Relaxed structures: Fm-3m Pt(100) on Fm-3m LiCl(100)

8 cells of Pt(100) on 5 of LiCl(100), with [010] along [01-3]; the film is strained by +2.1% and +2.1% in the plane and −3.5% along its normal. The learned potential PET-MAD placed the film on the substrate, for up to three pairs of terminations. DFT then relaxed up to 6 Å on each side of the interface, with the rest of the substrate held and the rest of the film rigid, and the same atoms of each slab alone.

The interface (Cl40Li40Pt48), relaxed in r2SCAN+rVV10:
128
Lattice="3.5939 7.1879 0 -7.1879 3.5939 0 0 0 43.2" pbc="T T F"
Cl -3.591 3.591 6.73
Cl 0.003 3.591 6.73
Cl -3.591 7.185 6.73
Cl 0.003 7.185 6.73
Cl -3.591 10.779 6.73
Li -1.794 1.8 6.905
Li -5.388 5.394 6.905
Li -1.794 5.394 6.905
Li 1.8 5.394 6.905
Li -1.794 8.988 6.905
Cl -1.797 1.794 9.336
Li -7.179 3.6 9.27
Li -3.585 3.6 9.27
Li 0.009 3.6 9.27
Cl -5.391 5.388 9.336
Cl -1.797 5.388 9.336
Cl 1.797 5.388 9.336
Li -3.585 7.194 9.27
Li 0.009 7.194 9.27
Cl -1.797 8.982 9.336
Cl 0 0 11.855
Li -1.797 1.797 11.855
Cl -3.594 3.594 11.855
Cl 0 3.594 11.855
Li -5.391 5.391 11.855
Li -1.797 5.391 11.855
Li 1.797 5.391 11.855
Cl -3.594 7.188 11.855
Cl 0 7.188 11.855
Li -1.797 8.985 11.855
Li 0 0 14.396
Cl -1.797 1.797 14.396
Li -3.594 3.594 14.396
Li 0 3.594 14.396
Cl -5.391 5.391 14.396
Cl -1.797 5.391 14.396
Cl 1.797 5.391 14.396
Li -3.594 7.188 14.396
Li 0 7.188 14.396
Cl -1.797 8.985 14.396
Cl 0 0 16.937
Li -1.797 1.797 16.937
Cl -3.594 3.594 16.937
Cl 0 3.594 16.937
Li -5.391 5.391 16.937
Li -1.797 5.391 16.937
Li 1.797 5.391 16.937
Cl -3.594 7.188 16.937
Cl 0 7.188 16.937
Li -1.797 8.985 16.937
Li 0 0 19.479
Cl -1.797 1.797 19.479
Li -3.594 3.594 19.479
Li 0 3.594 19.479
Cl -5.391 5.391 19.479
Cl -1.797 5.391 19.479
Cl 1.797 5.391 19.479
Li -3.594 7.188 19.479
Li 0 7.188 19.479
Cl -1.797 8.985 19.479
Li -1.823 1.796 21.989
Cl -3.588 3.575 22.008
Cl -0.006 3.612 22.008
Li -5.391 5.39 21.981
Li -1.772 5.391 21.99
Li 1.797 5.416 21.99
Cl -3.576 7.193 22.008
Cl 0 7.188 22.009
Cl 3.576 7.182 22.008
Li -1.796 8.959 21.989
Cl -5.392 5.389 24.36
Li -0.002 0.092 24.618
Cl -1.876 1.836 24.59
Li -3.689 3.591 24.62
Li 0.093 3.595 24.616
Cl -1.718 5.351 24.591
Cl 1.838 5.469 24.59
Li -3.592 7.092 24.618
Cl -1.835 8.905 24.59
Li 0.002 7.187 24.771
Pt -2.726 1.869 27.04
Pt -0.851 5.338 27.042
Pt 1.868 6.337 27.042
Pt -1.851 8.056 27.04
Pt 0.049 2.712 27.242
Pt -6.288 3.644 27.241
Pt -3.628 4.495 27.241
Pt -4.478 7.155 27.242
Pt 0.008 7.197 28.941
Pt -0.952 0.875 28.999
Pt -4.452 2.643 28.999
Pt -1.79 3.603 29.021
Pt 0.875 4.563 29
Pt -2.626 6.33 29
Pt -3.585 8.994 29.021
Pt -5.383 5.399 29.082
Pt -2.68 1.795 30.882
Pt -0.006 2.69 30.87
Pt -6.267 3.589 30.871
Pt -3.572 4.515 30.871
Pt -0.897 5.41 30.882
Pt 1.794 6.292 30.882
Pt -4.498 7.211 30.87
Pt -1.778 8.102 30.882
Pt -0.89 0.908 32.746
Pt -4.484 2.705 32.746
Pt -1.788 3.603 32.746
Pt 0.907 4.502 32.746
Pt -5.382 5.4 32.746
Pt -2.687 6.299 32.746
Pt 0.008 7.197 32.746
Pt -3.585 8.994 32.746
Pt -2.685 1.806 34.639
Pt 0.01 2.704 34.639
Pt -6.279 3.603 34.639
Pt -3.584 4.501 34.639
Pt -0.888 5.4 34.639
Pt 1.807 6.298 34.639
Pt -4.482 7.197 34.639
Pt -1.787 8.095 34.639
Pt -0.889 0.909 36.484
Pt -4.482 2.706 36.484
Pt -1.787 3.605 36.484
Pt 0.908 4.503 36.484
Pt -5.381 5.402 36.484
Pt -2.686 6.3 36.484
Pt 0.01 7.199 36.484
Pt -3.584 8.996 36.484

The strained slab of Fm-3m Pt(100) alone (Pt48), relaxed in r2SCAN+rVV10:
48
Lattice="3.5939 7.1879 0 -7.1879 3.5939 0 0 0 22.4" pbc="T T F"
Pt -2.68 1.811 6.577
Pt 0.015 2.709 6.577
Pt -6.275 3.608 6.577
Pt -3.579 4.507 6.577
Pt -0.884 5.405 6.577
Pt 1.812 6.303 6.577
Pt -4.478 7.202 6.577
Pt -1.782 8.101 6.577
Pt -0.884 0.913 8.4
Pt -4.478 2.71 8.4
Pt -1.782 3.608 8.4
Pt 0.913 4.506 8.4
Pt -5.376 5.405 8.4
Pt -2.681 6.304 8.4
Pt 0.014 7.202 8.4
Pt -3.579 8.999 8.4
Pt -2.681 1.811 10.265
Pt 0.015 2.709 10.265
Pt -6.275 3.608 10.265
Pt -3.579 4.506 10.265
Pt -0.884 5.405 10.265
Pt 1.811 6.303 10.265
Pt -4.478 7.202 10.265
Pt -1.782 8.1 10.265
Pt -0.884 0.912 12.146
Pt -4.478 2.709 12.146
Pt -1.782 3.608 12.146
Pt 0.913 4.506 12.146
Pt -5.376 5.405 12.146
Pt -2.681 6.303 12.146
Pt 0.014 7.202 12.146
Pt -3.579 8.998 12.146
Pt -2.679 1.81 14.038
Pt 0.016 2.709 14.038
Pt -6.273 3.607 14.038
Pt -3.578 4.506 14.038
Pt -0.882 5.404 14.038
Pt 1.813 6.303 14.038
Pt -4.476 7.201 14.038
Pt -1.781 8.1 14.038
Pt -0.883 0.914 15.883
Pt -4.476 2.711 15.883
Pt -1.781 3.61 15.883
Pt 0.914 4.508 15.883
Pt -5.375 5.407 15.883
Pt -2.679 6.305 15.883
Pt 0.016 7.203 15.883
Pt -3.578 9 15.883
